Relaxed surfaces of GaSe (P-6m2)

Miller indices refer to the conventional cell with roughly a = 3.7 Å, c = 15.9 Å. A slab's termination, or an adsorbate's site, needn't be the most stable one. Unless it was free, the lattice is the bulk crystal's, which may come from another functional.

A (0001) slab (4 Ga and 4 Se atoms), relaxed in r2SCAN+rVV10 with the first 4 atoms held:
8
Lattice="3.7981 0 0 -1.899 3.2892 0 0 0 26.7652" pbc="T T F"
Ga 0 2.193 10.606
Se 0 0 11.785
Se 1.899 1.096 14.978
Ga 0 0 16.158
Se 0 0 7.037
Ga 0 2.193 8.174
Ga 0 0 18.59
Se 1.899 1.096 19.727

A (0001) slab (8 Ga and 8 Se atoms), relaxed in r2SCAN+rVV10 with the first 8 atoms held:
16
Lattice="3.7981 0 0 -1.899 3.2892 0 0 0 42.7829" pbc="T T F"
Se 1.899 1.096 14.978
Ga 0 0 16.158
Ga 0 0 18.615
Se 1.899 1.096 19.795
Se 0 0 22.988
Ga 0 2.193 24.167
Ga 0 2.193 26.624
Se 0 0 27.803
Se 0 0 7.009
Ga 0 2.193 8.146
Ga 0 2.193 10.58
Se 0 0 11.717
Se 1.899 1.096 31.067
Ga 0 0 32.204
Ga 0 0 34.638
Se 1.899 1.096 35.775
